Relaxed structures: Ti8Si4CdSb11

A second Cd atom was put on Sb sites at different distances from the first, in Cd-doped Ti2SiSb3. All runs used one cell of 24 atoms, in which the atoms and the lattice relaxed.

Ti8Si4CdSb11 (Imm2), relaxed in r2SCAN:
{"group": "Imm2", "cell": {"a": 7.608, "b": 7.612, "c": 16.52}, "sites": [["Cd", "2b", 0, 0.5, 0.0558], ["Sb", "2a", 0, 0, 0.057], ["Sb", "2a", 0, 0, 0.5572], ["Sb", "2b", 0, 0.5, 0.5557], ["Sb", "4d", 0, 0.2491, 0.751], ["Sb", "4d", 0, 0.2502, 0.2485], ["Sb", "8e", 0.2457, 0.2547, 0.9444], ["Si", "4c", 0.2489, 0.5, 0.248], ["Si", "4c", 0.2496, 0.5, 0.7499], ["Ti", "2a", 0, 0, 0.3751], ["Ti", "2a", 0, 0, 0.8759], ["Ti", "2b", 0, 0.5, 0.3748], ["Ti", "2b", 0, 0.5, 0.8739], ["Ti", "8e", 0.242, 0.2596, 0.6255]]}

Ti8Si4CdSb11 (Imm2), relaxed in PBEsol:
{"group": "Imm2", "cell": {"a": 7.546, "b": 7.548, "c": 16.33}, "sites": [["Cd", "2a", 0, 0, 0.5567], ["Sb", "2a", 0, 0, 0.0558], ["Sb", "2b", 0, 0.5, 0.0573], ["Sb", "2b", 0, 0.5, 0.5571], ["Sb", "4d", 0, 0.2497, 0.7486], ["Sb", "4d", 0, 0.2505, 0.2509], ["Sb", "8e", 0.2463, 0.246, 0.4442], ["Si", "4c", 0.2493, 0, 0.748], ["Si", "4c", 0.2498, 0, 0.25], ["Ti", "2a", 0, 0, 0.3746], ["Ti", "2a", 0, 0, 0.875], ["Ti", "2b", 0, 0.5, 0.3757], ["Ti", "2b", 0, 0.5, 0.8751], ["Ti", "8e", 0.243, 0.2414, 0.1253]]}

Ti4Si2CdSb5 (C2), close pair, relaxed in r2SCAN:
{"group": "C2", "cell": {"a": 10.818, "b": 10.758, "c": 9.875, "beta": 123.17}, "sites": [["Cd", "4c", 0.0677, 0.6254, 0.3889], ["Sb", "2a", 0, 0.252, 0], ["Sb", "2a", 0, 0.7495, 0], ["Sb", "4c", 0.0735, 0.1246, 0.3919], ["Sb", "4c", 0.1802, 0.8691, 0.6114], ["Sb", "4c", 0.1807, 0.3798, 0.6108], ["Sb", "4c", 0.2476, 0.5001, 0.9952], ["Si", "2a", 0, 0.0005, 0], ["Si", "2a", 0, 0.5022, 0], ["Si", "4c", 0.249, 0.7495, 0.9976], ["Ti", "4c", 0.0014, 0.883, 0.7525], ["Ti", "4c", 0.0023, 0.3668, 0.7505], ["Ti", "4c", 0.2359, 0.1234, 0.2444], ["Ti", "4c", 0.2411, 0.1262, 0.7532]]}

Ti4Si2CdSb5 (C2), close pair, relaxed in PBEsol:
{"group": "C2", "cell": {"a": 10.721, "b": 10.674, "c": 9.763, "beta": 123.26}, "sites": [["Cd", "4c", 0.0666, 0.6253, 0.3866], ["Sb", "2a", 0, 0.2514, 0], ["Sb", "2a", 0, 0.7495, 0], ["Sb", "4c", 0.073, 0.1247, 0.3917], ["Sb", "4c", 0.1811, 0.8706, 0.6121], ["Sb", "4c", 0.1814, 0.3787, 0.6116], ["Sb", "4c", 0.2478, 0.5002, 0.9953], ["Si", "2a", 0, 0.0002, 0], ["Si", "2a", 0, 0.5018, 0], ["Si", "4c", 0.2486, 0.7496, 0.9969], ["Ti", "4c", 0.001, 0.8821, 0.7516], ["Ti", "4c", 0.002, 0.3678, 0.7501], ["Ti", "4c", 0.2384, 0.1237, 0.2469], ["Ti", "4c", 0.2417, 0.126, 0.7523]]}

Ti4Si2CdSb5 (Amm2), middle pair, relaxed in r2SCAN:
{"group": "Amm2", "cell": {"a": 3.828, "b": 7.615, "c": 16.51}, "sites": [["Cd", "2b", 0.5, 0, 0.3086], ["Sb", "2b", 0.5, 0, 0.8046], ["Sb", "4d", 0, 0.2396, 0.1959], ["Sb", "4e", 0.5, 0.2486, 0.4995], ["Si", "2a", 0, 0, 0.0004], ["Si", "2a", 0, 0, 0.493], ["Ti", "2b", 0.5, 0, 0.1229], ["Ti", "2b", 0.5, 0, 0.6255], ["Ti", "4d", 0, 0.2295, 0.8771]]}

Ti4Si2CdSb5 (Amm2), middle pair, relaxed in PBEsol:
{"group": "Amm2", "cell": {"a": 3.793, "b": 7.555, "c": 16.313}, "sites": [["Cd", "2b", 0.5, 0, 0.3098], ["Sb", "2b", 0.5, 0, 0.8048], ["Sb", "4d", 0, 0.2417, 0.1954], ["Sb", "4e", 0.5, 0.2493, 0.4994], ["Si", "2a", 0, 0, 0.0008], ["Si", "2a", 0, 0, 0.493], ["Ti", "2b", 0.5, 0, 0.124], ["Ti", "2b", 0.5, 0, 0.6252], ["Ti", "4d", 0, 0.231, 0.8763]]}

Ti4Si2CdSb5 (Cm), far pair, relaxed in r2SCAN:
{"group": "Cm", "cell": {"a": 18.151, "b": 7.596, "c": 7.611, "beta": 114.63}, "sites": [["Cd", "2a", 0.249, 0.5, 0.7467], ["Cd", "2a", 0.4429, 0, 0.6887], ["Sb", "2a", 0.2502, 0.5, 0.2509], ["Sb", "2a", 0.2506, 0, 0.7497], ["Sb", "2a", 0.2518, 0, 0.2521], ["Sb", "2a", 0.44, 0.5, 0.6912], ["Sb", "2a", 0.4402, 0.5, 0.1879], ["Sb", "2a", 0.4441, 0, 0.1954], ["Sb", "4b", 0.0554, 0.2518, 0.0521], ["Sb", "4b", 0.0589, 0.2554, 0.5636], ["Si", "4b", 0.2503, 0.2556, 0.9955], ["Si", "4b", 0.2513, 0.2541, 0.5066], ["Ti", "2a", 0.1225, 0.5, 0.3638], ["Ti", "2a", 0.1242, 0, 0.3738], ["Ti", "2a", 0.1243, 0.5, 0.884], ["Ti", "2a", 0.1244, 0, 0.8757], ["Ti", "4b", 0.3753, 0.2572, 0.3652], ["Ti", "4b", 0.3767, 0.2502, 0.887]]}

Ti4Si2CdSb5 (Cm), far pair, relaxed in PBEsol:
{"group": "Cm", "cell": {"a": 17.96, "b": 7.532, "c": 7.542, "beta": 114.75}, "sites": [["Cd", "2a", 0.2489, 0.5, 0.7479], ["Cd", "2a", 0.4421, 0, 0.6884], ["Sb", "2a", 0.25, 0.5, 0.2505], ["Sb", "2a", 0.2508, 0, 0.7502], ["Sb", "2a", 0.2518, 0, 0.2525], ["Sb", "2a", 0.4403, 0.5, 0.6913], ["Sb", "2a", 0.4406, 0.5, 0.1885], ["Sb", "2a", 0.4436, 0, 0.1948], ["Sb", "4b", 0.0559, 0.251, 0.0532], ["Sb", "4b", 0.0588, 0.2544, 0.5623], ["Si", "4b", 0.2501, 0.2559, 0.9949], ["Si", "4b", 0.2515, 0.2551, 0.5074], ["Ti", "2a", 0.1227, 0.5, 0.3649], ["Ti", "2a", 0.1232, 0.5, 0.882], ["Ti", "2a", 0.1242, 0, 0.3739], ["Ti", "2a", 0.1245, 0, 0.8757], ["Ti", "4b", 0.3756, 0.2563, 0.3664], ["Ti", "4b", 0.3769, 0.2502, 0.8854]]}
